Relaxed crystal structures

LiRuGe (Cmcm), relaxed in r2SCAN:
{"group": "Cmcm", "cell": {"a": 4.122, "b": 8.041, "c": 4.801}, "sites": [["Li", "4a", 0, 0, 0], ["Ru", "4c", 0, 0.2852, 0.25], ["Ge", "4c", 0, 0.6188, 0.25]]}

VFeRuGe (F-43m), relaxed in r2SCAN:
{"group": "F-43m", "cell": {"a": 5.903}, "sites": [["Ge", "4a", 0, 0, 0], ["V", "4b", 0.5, 0.5, 0.5], ["Fe", "4c", 0.25, 0.25, 0.25], ["Ru", "4d", 0.75, 0.75, 0.75]]}

VMnRuAl (F-43m), relaxed in r2SCAN:
{"group": "F-43m", "cell": {"a": 5.916}, "sites": [["Al", "4a", 0, 0, 0], ["V", "4b", 0.5, 0.5, 0.5], ["Mn", "4c", 0.25, 0.25, 0.25], ["Ru", "4d", 0.75, 0.75, 0.75]]}

Ti2TaFe4Ru2Ge3 (I4/mmm), relaxed in r2SCAN:
{"group": "I4/mmm", "cell": {"a": 4.203, "c": 17.549}, "sites": [["Ta", "2a", 0, 0, 0], ["Ti", "4e", 0, 0, 0.3374], ["Ge", "2b", 0, 0, 0.5], ["Ge", "4e", 0, 0, 0.1626], ["Fe", "8g", 0, 0.5, 0.0817], ["Ru", "4d", 0, 0.5, 0.25]]}

Hf3Co4Ru2Sn3 (I4/mmm), relaxed in r2SCAN:
{"group": "I4/mmm", "cell": {"a": 4.441, "c": 18.961}, "sites": [["Hf", "2a", 0, 0, 0], ["Hf", "4e", 0, 0, 0.3358], ["Sn", "2b", 0, 0, 0.5], ["Sn", "4e", 0, 0, 0.1623], ["Co", "8g", 0, 0.5, 0.0815], ["Ru", "4d", 0, 0.5, 0.25]]}

Ti3Mn4Ru2Ge3 (I4/mmm), relaxed in r2SCAN:
{"group": "I4/mmm", "cell": {"a": 4.238, "c": 18.531}, "sites": [["Ti", "2a", 0, 0, 0], ["Ti", "4e", 0, 0, 0.3301], ["Ge", "2b", 0, 0, 0.5], ["Ge", "4e", 0, 0, 0.1645], ["Mn", "8g", 0, 0.5, 0.0833], ["Ru", "4d", 0, 0.5, 0.25]]}

Mn3RuN (P-4m2), relaxed in PBEsol:
{"group": "P-4m2", "cell": {"a": 3.747, "c": 3.778}, "sites": [["Mn", "1a", 0, 0, 0], ["Mn", "2g", 0, 0.5, 0.4611], ["Ru", "1b", 0.5, 0.5, 0], ["N", "1d", 0, 0, 0.5]]}

Mn2RuP3 (Pnma), relaxed in r2SCAN:
{"group": "Pnma", "cell": {"a": 5.334, "b": 9.76, "c": 5.969}, "sites": [["Ru", "4c", 0.0043, 0.25, 0.192], ["Mn", "8d", 0.0043, 0.5808, 0.2036], ["P", "4c", 0.189, 0.25, 0.5749], ["P", "8d", 0.1905, 0.5826, 0.5674]]}

Cr3RuN (Pm-3m), relaxed in r2SCAN:
{"group": "Pm-3m", "cell": {"a": 3.892}, "sites": [["Ru", "1a", 0, 0, 0], ["N", "1b", 0.5, 0.5, 0.5], ["Cr", "3c", 0, 0.5, 0.5]]}

Fe2RuAl3 (P4/mmm), relaxed in r2SCAN:
{"group": "P4/mmm", "cell": {"a": 3.046, "c": 8.271}, "sites": [["Ru", "1a", 0, 0, 0], ["Fe", "2g", 0, 0, 0.349], ["Al", "2h", 0.5, 0.5, 0.1684], ["Al", "1d", 0.5, 0.5, 0.5]]}

Fe2RuAl3 (P4/mmm), no spin, relaxed in r2SCAN:
{"group": "P4/mmm", "cell": {"a": 2.898, "c": 8.651}, "sites": [["Ru", "1a", 0, 0, 0], ["Fe", "2g", 0, 0, 0.3408], ["Al", "2h", 0.5, 0.5, 0.1787], ["Al", "1d", 0.5, 0.5, 0.5]]}
